Relaxed structures from a DFT study of the threading mixed (a+c) dislocation in AlN (P63mc)

They can include metastable forms and reference structures, such as a clean host or a free molecule. Learned potentials proposed many of the starting structures, and made any amorphous part.

A clean dipole's atoms and cell (168 Al and 168 N atoms), relaxed in r2SCAN:
336
Lattice="18.7312 -18.8893 2.3299 18.4321 18.8893 -3.1125 0 0 4.9783" pbc="T T T"
N 16.526 11.698 -1.809
N 15.081 14.481 -1.756
N 21.174 8.986 -1.723
N 19.668 11.683 -1.706
N 22.763 11.691 -1.741
N 18.257 14.397 -1.611
N 21.377 14.387 -1.59
Al 27.355 7.262 -1.483
Al 13.338 9.917 -1.523
Al 25.804 9.906 -1.358
N 17.012 17.131 -1.404
N 20.109 17.093 -1.393
Al 16.474 9.868 -1.264
Al 14.957 12.634 -1.302
Al 24.302 7.239 -1.192
Al 22.727 9.902 -1.175
Al 24.326 12.586 -1.18
Al 25.965 4.601 -1.111
Al 18.086 7.164 -1.135
Al 21.22 7.204 -1.082
Al 19.617 9.878 -1.145
Al 18.114 12.578 -1.125
Al 21.238 12.581 -1.089
Al 16.725 15.311 -1.002
Al 19.829 4.499 -0.913
Al 22.929 4.536 -0.935
Al 19.854 15.28 -0.944
Al 27.872 2.048 -0.776
Al 34.477 0.958 -0.656
Al 24.822 1.872 -0.694
Al 18.604 17.996 -0.726
Al 31.424 1.218 -0.642
Al 18.667 1.774 -0.635
Al 21.746 1.821 -0.638
Al 29.573 -0.449 -0.465
N 31.759 4.639 -0.396
Al 23.622 -0.863 -0.336
Al 26.681 -0.773 -0.341
N 6.902 4.521 -0.266
Al 33.318 3.688 -0.154
Al 12.544 0.487 -0.125
N 10.096 4.445 -0.106
N 8.639 7.207 -0.06
Al 25.561 -3.534 -0.007
Al 9.635 0.804 0.015
Al 3.482 0.894 0.03
Al 6.565 0.882 0.02
N 30.508 -4.268 0.09
N 10.255 9.956 0.091
Al 28.752 -3.431 0.209
Al 5.307 3.603 0.233
N 28.852 4.672 0.24
N 11.811 7.136 0.206
Al 16.381 -3.701 0.29
Al 8.436 3.566 0.298
N 13.363 4.284 0.383
Al 7.029 6.307 0.414
N 27.308 7.279 0.398
N 13.372 9.929 0.394
Al 11.625 3.458 0.52
N 25.766 9.924 0.531
Al 30.409 3.885 0.609
Al 10.17 6.244 0.592
N 14.94 7.098 0.555
N 16.491 9.871 0.647
N 14.984 12.649 0.608
Al 30.496 -6.123 0.653
N 11.948 -4.64 0.714
N 24.285 7.234 0.698
N 22.708 9.908 0.721
N 24.287 12.611 0.714
Al 15.006 -6.401 0.783
N 25.951 4.579 0.771
Al 28.881 6.42 0.811
N 18.099 7.146 0.774
N 21.222 7.192 0.818
Al 11.78 8.976 0.804
N 19.615 9.879 0.759
N 18.11 12.592 0.781
N 21.214 12.598 0.811
N 10.405 -7.248 0.856
N 32.637 -1.606 0.939
N 16.686 4.384 0.875
Al 13.334 6.127 0.949
N 16.703 15.332 0.905
N 19.851 4.47 0.992
N 22.942 4.514 0.961
Al 27.333 9.037 0.979
Al 13.349 11.764 0.995
N 19.82 15.305 0.96
Al 13.518 -3.87 1.112
N 27.924 1.973 1.104
Al 14.897 8.946 1.106
N 7.38 -7.209 1.192
N 9.021 -4.557 1.224
Al 32.296 -3.435 1.151
N 34.49 1.001 1.247
N 31.454 1.337 1.242
N 24.852 1.84 1.207
Al 25.853 6.371 1.225
Al 24.269 9.018 1.247
N 18.568 18.03 1.173
Al 11.984 -6.398 1.272
N 15.597 1.588 1.287
N 18.684 1.737 1.269
N 21.77 1.794 1.264
Al 27.514 3.755 1.334
Al 16.532 6.232 1.311
Al 18.05 8.969 1.308
Al 16.511 11.687 1.256
Al 22.765 11.689 1.341
Al 15.058 14.439 1.305
Al 10.436 -9.004 1.424
N 6.014 -4.505 1.441
N 29.547 -0.481 1.398
Al 19.691 6.289 1.448
Al 22.796 6.321 1.421
Al 21.181 8.995 1.355
Al 19.658 11.676 1.368
N 10.91 -1.952 1.507
N 26.69 -0.813 1.549
Al 15.194 3.411 1.482
Al 18.237 14.377 1.459
Al 21.359 14.373 1.488
N 7.845 -1.82 1.621
N 14.394 -1.383 1.609
N 17.463 -1.03 1.642
N 20.56 -0.938 1.588
N 23.64 -0.892 1.563
Al 34.264 -0.829 1.621
Al 18.337 3.557 1.636
Al 24.521 3.649 1.583
Al 8.948 -6.344 1.695
N 4.765 -1.798 1.695
N 12.522 0.529 1.746
Al 21.452 3.608 1.663
N 33.292 3.764 1.713
Al 16.996 17.101 1.67
Al 20.087 17.074 1.682
Al 10.59 -3.743 1.779
Al 31.307 -0.518 1.785
N 19.377 -3.659 1.933
N 22.457 -3.616 1.861
N 25.584 -3.569 1.901
N 9.644 0.839 1.909
N 3.503 0.912 1.932
N 6.585 0.904 1.92
Al 23.367 0.929 1.936
Al 26.471 1.023 1.883
Al 29.618 1.489 1.939
N 22.498 -14.358 2.03
Al 7.585 -3.63 2.033
Al 17.224 0.803 1.985
Al 20.284 0.883 1.964
Al 33.036 1.974 2.006
N 19.409 -14.352 2.097
N 21.083 -6.326 2.094
N 24.197 -6.293 2.076
Al 4.52 -3.608 2.146
N 28.766 -3.433 2.099
Al 14.284 0.512 2.137
N 5.326 3.622 2.137
N 21.092 -11.679 2.171
N 24.211 -11.67 2.152
N 22.69 -8.993 2.162
N 25.828 -8.964 2.216
N 27.357 -6.224 2.219
N 16.356 -3.781 2.16
N 8.46 3.594 2.206
N 16.366 -14.298 2.285
N 18.013 -11.67 2.329
N 19.59 -9.015 2.259
N 18.013 -6.374 2.273
Al 19.076 -1.848 2.314
Al 22.156 -1.797 2.26
Al 25.24 -1.739 2.26
Al 28.323 -1.589 2.256
Al 12.55 -1.386 2.304
Al 9.449 -0.995 2.275
Al 6.349 -0.915 2.336
N 7.047 6.322 2.32
Al 19.131 -17.99 2.394
Al 16.006 -1.999 2.414
Al 3.258 -0.902 2.371
N 11.646 3.472 2.418
N 30.283 3.668 2.38
N 16.512 -9.025 2.512
Al 24.054 -4.47 2.532
N 10.198 6.259 2.502
Al 20.943 -15.289 2.584
N 14.949 -11.649 2.64
N 30.551 -6.124 2.576
Al 20.954 -4.514 2.554
Al 11.268 1.628 2.601
Al 1.996 1.807 2.607
Al 5.082 1.803 2.585
Al 8.174 1.764 2.6
Al 17.883 -15.277 2.697
Al 22.644 -12.582 2.706
Al 22.658 -7.188 2.699
N 14.962 -6.385 2.661
Al 17.922 -4.576 2.721
Al 27.231 -4.373 2.655
Al 31.843 4.56 2.714
N 28.827 6.367 2.69
N 11.808 8.97 2.72
Al 19.56 -12.59 2.794
Al 21.153 -9.897 2.79
Al 24.256 -9.871 2.761
Al 19.581 -7.228 2.805
Al 25.787 -7.14 2.75
Al 6.918 4.498 2.805
Al 27.387 -9.863 2.879
N 13.45 -9.008 2.892
N 13.383 -3.705 2.883
N 13.384 6.132 2.872
N 27.293 9.011 2.863
N 13.367 11.774 2.913
Al 16.509 -12.564 3.026
Al 18.081 -9.908 2.967
Al 28.94 -7.088 2.974
N 32.276 -3.446 3.043
Al 10.097 4.411 2.956
Al 8.629 7.194 3.005
N 14.919 8.944 3.023
N 11.912 -11.606 3.074
Al 16.534 -7.256 3.085
N 25.805 6.333 3.113
N 24.246 9.003 3.139
N 11.925 -6.359 3.153
Al 14.927 -4.603 3.193
Al 30.554 -4.295 3.175
N 27.416 3.671 3.2
N 16.55 6.218 3.221
N 18.06 8.966 3.215
Al 10.227 9.946 3.153
Al 15.021 -9.9 3.289
N 10.389 -8.979 3.308
N 22.765 6.295 3.317
Al 11.778 7.118 3.266
Al 13.475 -12.51 3.432
N 15.141 3.433 3.362
Al 28.97 4.63 3.357
N 19.679 6.271 3.351
Al 13.497 -7.26 3.511
N 34.237 -0.794 3.517
N 18.299 3.534 3.541
N 24.455 3.604 3.475
Al 13.404 4.297 3.469
N 8.895 -6.311 3.581
N 10.491 -3.669 3.644
N 21.404 3.573 3.564
Al 14.915 7.106 3.616
Al 11.964 -9.864 3.699
N 31.289 -0.548 3.661
Al 12.059 -4.616 3.831
N 23.313 0.884 3.837
N 26.414 0.97 3.786
N 29.56 1.385 3.842
N 7.52 -3.588 3.925
N 17.189 0.768 3.876
N 20.239 0.843 3.862
N 33.016 2.028 3.885
Al 16.653 4.434 3.936
Al 10.453 -7.233 3.955
N 4.472 -3.576 4.045
Al 32.638 -1.671 4.009
N 14.264 0.528 4.008
N 28.272 -1.652 4.147
N 19.034 -1.89 4.212
N 22.112 -1.84 4.16
N 25.198 -1.785 4.16
N 12.506 -1.326 4.194
N 6.3 -0.875 4.238
N 9.401 -0.949 4.178
N 19.147 -17.966 4.295
Al 7.399 -7.208 4.283
Al 9.035 -4.578 4.322
N 15.993 -2.048 4.294
N 3.214 -0.868 4.272
N 20.916 -4.547 4.45
N 24.033 -4.499 4.436
Al 15.599 1.655 4.358
N 20.956 -15.27 4.484
Al 6.005 -4.518 4.527
N 11.229 1.688 4.496
N 1.955 1.84 4.506
N 5.044 1.837 4.486
N 8.141 1.804 4.502
N 17.884 -15.25 4.591
N 22.652 -12.569 4.607
N 22.643 -7.201 4.599
N 17.862 -4.616 4.607
N 27.227 -4.413 4.571
Al 10.861 -2.03 4.601
N 19.554 -12.577 4.689
N 21.142 -9.895 4.687
N 24.261 -9.868 4.666
N 19.546 -7.242 4.697
N 25.792 -7.152 4.66
Al 7.819 -1.848 4.7
Al 14.373 -1.245 4.691
Al 17.454 -0.979 4.714
Al 20.544 -0.906 4.665
N 27.407 -9.863 4.79
Al 4.742 -1.816 4.772
N 16.488 -12.544 4.91
N 18.053 -9.906 4.857
N 28.969 -7.1 4.892
Al 22.441 -3.589 4.936
Al 17.655 -17.06 5.008
N 16.478 -7.277 4.97
Al 19.372 -3.627 5.016
Al 22.527 -14.38 5.108
N 14.839 -4.673 5.059
Al 19.451 -14.38 5.181
Al 24.219 -11.677 5.226
N 14.977 -9.911 5.173
Al 22.695 -8.985 5.24
Al 21.084 -6.305 5.176
Al 24.185 -6.27 5.151
N 13.424 -12.541 5.311
Al 21.117 -11.687 5.253
Al 19.612 -9.007 5.345
Al 25.817 -8.959 5.287
Al 27.328 -6.206 5.288
Al 16.427 -14.334 5.378
Al 18.055 -11.683 5.419
N 13.436 -7.287 5.391
Al 18.029 -6.35 5.365
N 11.914 -9.889 5.58
Al 16.55 -9.03 5.604
Al 15.005 -11.676 5.734
Al 13.498 -9.031 5.989
Al 11.97 -11.637 6.172
N 17.614 -17.021 6.905

A clean dipole's atoms and cell (168 Al and 168 N atoms), relaxed in r2SCAN:
336
Lattice="18.4249 -18.8876 1.8593 18.7363 18.8876 -2.6456 0 0 4.9783" pbc="T T T"
N 22.787 14.219 -2.011
Al 24.329 9.866 -1.666
N 18.219 11.657 -1.553
N 12.034 11.745 -1.477
N 19.886 14.312 -1.481
N 15.156 11.699 -1.433
Al 22.815 12.471 -1.441
Al 21.267 9.854 -1.274
N 16.877 14.377 -1.29
Al 19.764 7.21 -1.082
Al 10.444 7.205 -0.995
Al 18.203 9.873 -1.005
Al 19.787 12.52 -1.026
N 18.788 17.051 -1.043
Al 13.591 7.215 -0.884
Al 16.698 7.203 -0.911
Al 11.984 9.923 -0.943
Al 15.115 9.897 -0.896
Al 21.449 15.136 -0.917
Al 12.169 4.515 -0.793
Al 15.292 4.518 -0.765
Al 18.369 4.52 -0.839
N 30.225 4.618 -0.76
Al 13.625 12.602 -0.803
Al 16.731 12.57 -0.83
Al 32.906 0.908 -0.703
Al 35.984 0.865 -0.725
Al 29.816 0.982 -0.653
Al 26.734 1.249 -0.677
Al 18.456 15.242 -0.668
Al 15.388 15.283 -0.587
Al 31.735 3.629 -0.351
N 28.843 7.28 -0.395
N 27.203 4.675 -0.307
N 27.342 9.914 -0.192
Al 4.773 0.451 -0.069
Al 28.745 3.704 -0.099
N 25.724 -4.28 -0.007
Al 30.393 6.352 -0.001
N 25.801 7.289 0.026
Al 23.986 -3.455 0.131
Al 1.881 0.775 0.055
N 24.28 9.891 0.215
N 24.313 4.642 0.327
Al 27.371 6.403 0.396
N 22.761 12.524 0.438
N 29.047 -4.38 0.484
N 5.71 4.27 0.487
N 22.77 7.249 0.469
Al 25.694 -6.123 0.559
N 32.211 -4.467 0.601
Al 3.954 3.433 0.607
Al 25.863 9.033 0.624
N 21.227 9.88 0.611
Al 27.256 -8.943 0.715
Al 7.105 -6.375 0.713
Al 25.883 3.871 0.726
N 7.3 7.118 0.662
N 21.385 4.559 0.837
N 19.745 7.211 0.805
Al 24.336 11.638 0.808
Al 28.892 -6.229 0.92
N 34.131 -1.791 0.874
N 31.046 -1.734 0.879
N 27.959 -1.584 0.897
Al 24.349 6.4 0.885
N 10.459 7.193 0.918
N 18.179 9.888 0.887
N 19.739 12.559 0.861
N 21.351 15.22 0.949
Al 5.607 -3.881 1.002
N 9.013 4.41 0.97
N 13.601 7.209 1.02
N 16.696 7.2 0.985
Al 22.802 9.006 1.038
N 11.994 9.926 0.964
N 15.108 9.905 1.004
Al 27.555 -3.408 1.092
N 23.272 1.955 1.118
N 12.19 4.494 1.115
N 15.309 4.505 1.135
N 18.378 4.507 1.054
N 13.613 12.62 1.1
N 16.699 12.596 1.066
Al 22.905 14.261 1.106
Al 30.698 -3.554 1.246
N 32.922 0.941 1.198
N 36.002 0.895 1.173
N 26.756 1.387 1.22
N 20.208 1.823 1.233
Al 21.29 11.63 1.244
N 18.39 15.287 1.224
N 29.825 1.033 1.252
N 7.837 1.609 1.335
N 10.944 1.761 1.321
N 14.04 1.799 1.332
N 17.129 1.8 1.307
Al 21.313 6.346 1.308
N 15.339 15.317 1.314
N 24.885 -0.527 1.356
Al 22.954 3.745 1.392
Al 8.89 6.258 1.424
Al 19.737 8.985 1.368
N 3.124 -1.971 1.499
N 15.865 -0.91 1.543
N 18.947 -0.901 1.531
Al 35.728 -0.926 1.546
N 22.006 -0.837 1.52
Al 7.497 3.437 1.547
N 31.741 3.662 1.544
Al 18.259 6.305 1.545
Al 10.408 9.023 1.464
Al 18.236 11.652 1.535
N 6.654 -1.334 1.637
N 9.69 -0.998 1.641
N 12.779 -0.921 1.577
Al 32.645 -0.88 1.574
Al 29.586 -0.8 1.595
Al 19.949 3.632 1.646
Al 12.047 6.314 1.601
Al 15.171 6.311 1.637
Al 13.551 9.013 1.582
Al 16.661 8.99 1.552
Al 12.021 11.727 1.592
Al 15.154 11.687 1.645
Al 19.9 14.29 1.617
N 17.66 -14.387 1.715
N 14.543 -14.338 1.729
N 17.688 -3.619 1.748
Al 26.646 -0.509 1.748
Al 10.657 3.581 1.724
N 20.854 -14.473 1.849
N 14.586 -3.616 1.765
N 20.821 -3.591 1.817
N 4.747 0.483 1.794
Al 13.786 3.612 1.782
Al 16.884 3.61 1.758
N 28.72 3.783 1.772
Al 16.864 14.355 1.793
N 16.271 -11.685 1.879
N 19.419 -11.733 1.939
N 17.89 -9.017 1.945
N 16.281 -6.317 1.888
N 19.408 -6.319 1.93
N 11.514 -3.636 1.872
N 1.89 0.816 1.945
Al 18.712 0.917 1.948
Al 21.812 0.997 1.886
Al 24.911 1.387 1.915
Al 34.518 1.8 1.871
Al 31.438 1.85 1.925
N 30.377 6.377 1.885
N 13.174 -11.644 1.977
N 14.77 -8.991 1.967
N 13.183 -6.309 1.97
N 24.007 -3.469 2.029
Al 9.464 0.832 2.016
Al 12.536 0.896 1.999
Al 15.621 0.905 1.984
Al 28.368 2.002 2.025
Al 18.758 17.018 2.035
N 11.682 -8.98 2.137
N 21.035 -9.023 2.069
N 22.559 -6.256 2.112
N 8.491 -3.761 2.107
Al 19.188 -15.351 2.25
Al 16.067 -15.296 2.215
N 22.597 -11.785 2.171
N 10.118 -6.342 2.191
Al 14.359 -1.804 2.219
Al 17.444 -1.8 2.196
Al 20.536 -1.761 2.211
Al 23.63 -1.625 2.212
Al 6.507 0.52 2.181
N 24.167 -8.967 2.329
Al 11.286 -1.826 2.29
Al 4.818 -1.488 2.335
Al 1.671 -1.02 2.279
Al 30.286 4.579 2.333
N 27.326 6.387 2.274
Al 17.813 -12.616 2.43
Al 16.158 -4.506 2.389
Al 19.279 -4.495 2.415
Al 8.236 -1.97 2.4
Al 14.712 -12.58 2.455
Al 16.323 -9.901 2.52
Al 14.746 -7.199 2.534
Al 17.849 -7.209 2.507
N 25.744 -6.129 2.481
Al 13.082 -4.507 2.462
N 3.967 3.435 2.496
N 25.747 3.707 2.496
N 25.816 9.01 2.505
Al 20.956 -12.68 2.567
Al 13.24 -9.878 2.625
Al 19.446 -9.927 2.566
N 27.278 -8.94 2.632
Al 20.989 -7.191 2.614
N 7.053 -6.345 2.592
Al 22.458 -4.408 2.566
Al 11.684 -7.203 2.699
Al 10.058 -4.553 2.66
Al 3.523 1.591 2.652
Al 28.899 7.258 2.698
N 24.278 11.608 2.688
Al 22.586 -9.942 2.762
N 28.91 -6.214 2.83
N 5.481 -3.664 2.773
Al 27.291 4.605 2.806
N 24.29 6.361 2.766
Al 24.123 -12.763 2.91
Al 10.179 -9.855 2.884
Al 24.138 -7.114 2.875
N 22.755 8.98 2.922
Al 27.386 9.902 2.902
Al 8.635 -7.21 3.015
N 27.501 -3.43 2.972
Al 25.697 -9.913 3.064
Al 7.041 -4.556 3.107
Al 25.764 -4.293 3.078
Al 25.861 7.262 3.124
N 21.242 11.612 3.125
Al 27.275 -7.102 3.225
N 30.659 -3.531 3.15
N 21.26 6.313 3.195
N 22.855 3.671 3.257
N 8.918 6.243 3.335
N 19.7 8.968 3.257
N 35.674 -0.881 3.446
N 7.477 3.448 3.439
Al 24.423 4.618 3.444
N 18.22 6.281 3.44
N 10.425 9.02 3.375
N 16.642 8.983 3.448
Al 29.014 -4.43 3.546
N 29.551 -0.765 3.487
N 32.6 -0.84 3.472
N 19.885 3.591 3.537
N 12.043 6.3 3.507
N 15.147 6.294 3.537
N 13.549 9.012 3.485
N 26.626 -0.524 3.618
N 10.635 3.56 3.63
Al 5.756 4.297 3.572
Al 22.818 7.235 3.568
Al 32.189 -4.496 3.674
N 13.752 3.587 3.685
N 16.837 3.579 3.657
Al 7.282 7.127 3.722
N 18.663 0.878 3.849
N 21.764 0.951 3.789
N 24.867 1.328 3.805
N 34.474 1.842 3.771
N 31.396 1.893 3.823
Al 34.107 -1.818 3.949
N 9.438 0.797 3.912
N 12.5 0.862 3.898
N 15.578 0.871 3.885
N 28.356 2.05 3.905
Al 21.4 4.581 3.935
Al 31.028 -1.771 3.953
Al 27.961 -1.652 3.968
Al 8.99 4.452 4.031
N 16.084 -15.269 4.117
N 14.318 -1.837 4.118
N 17.406 -1.834 4.098
N 20.503 -1.801 4.113
N 23.591 -1.685 4.107
N 6.488 0.551 4.057
N 19.21 -15.316 4.157
N 11.245 -1.865 4.187
N 4.761 -1.383 4.238
N 1.614 -0.967 4.182
Al 23.224 2.032 4.213
N 17.825 -12.593 4.333
N 16.128 -4.529 4.289
N 19.263 -4.518 4.323
N 8.216 -2.025 4.28
Al 20.182 1.851 4.312
N 14.711 -12.56 4.351
N 16.318 -9.893 4.42
N 14.722 -7.207 4.43
N 17.84 -7.216 4.411
N 13.04 -4.534 4.356
Al 7.838 1.674 4.405
Al 10.927 1.791 4.395
Al 14.018 1.818 4.407
Al 17.105 1.818 4.384
Al 18.865 -17.147 4.516
N 20.984 -12.662 4.476
N 13.219 -9.87 4.517
N 19.457 -9.922 4.474
N 20.999 -7.204 4.528
N 9.996 -4.588 4.544
N 22.457 -4.442 4.482
Al 24.907 -0.485 4.464
N 3.472 1.654 4.543
N 11.642 -7.215 4.588
Al 3.072 -2.045 4.598
Al 15.845 -0.891 4.62
Al 18.927 -0.879 4.61
Al 21.997 -0.801 4.605
N 22.614 -9.952 4.678
Al 6.624 -1.215 4.732
Al 9.677 -0.955 4.717
Al 12.762 -0.896 4.655
Al 14.581 -14.371 4.811
Al 17.681 -14.416 4.789
N 24.178 -12.762 4.832
N 10.141 -9.861 4.77
N 24.171 -7.132 4.794
Al 14.573 -3.598 4.844
Al 17.668 -3.6 4.822
Al 20.858 -14.513 4.912
N 8.578 -7.236 4.899
Al 20.797 -3.563 4.887
Al 16.286 -11.697 4.957
Al 19.414 -11.745 5.008
N 25.731 -9.925 4.981
Al 14.781 -8.988 5.048
Al 17.885 -9.015 5.02
Al 16.274 -6.304 4.965
Al 19.39 -6.303 5.003
N 6.957 -4.635 4.976
Al 11.513 -3.61 4.957
Al 13.209 -11.658 5.063
Al 21.016 -9.023 5.136
N 27.3 -7.095 5.143
Al 13.189 -6.296 5.054
Al 22.567 -11.798 5.231
Al 11.71 -8.978 5.226
Al 22.53 -6.241 5.18
Al 8.516 -3.684 5.218
Al 10.139 -6.322 5.285
Al 24.14 -8.973 5.391
N 18.824 -17.1 6.415
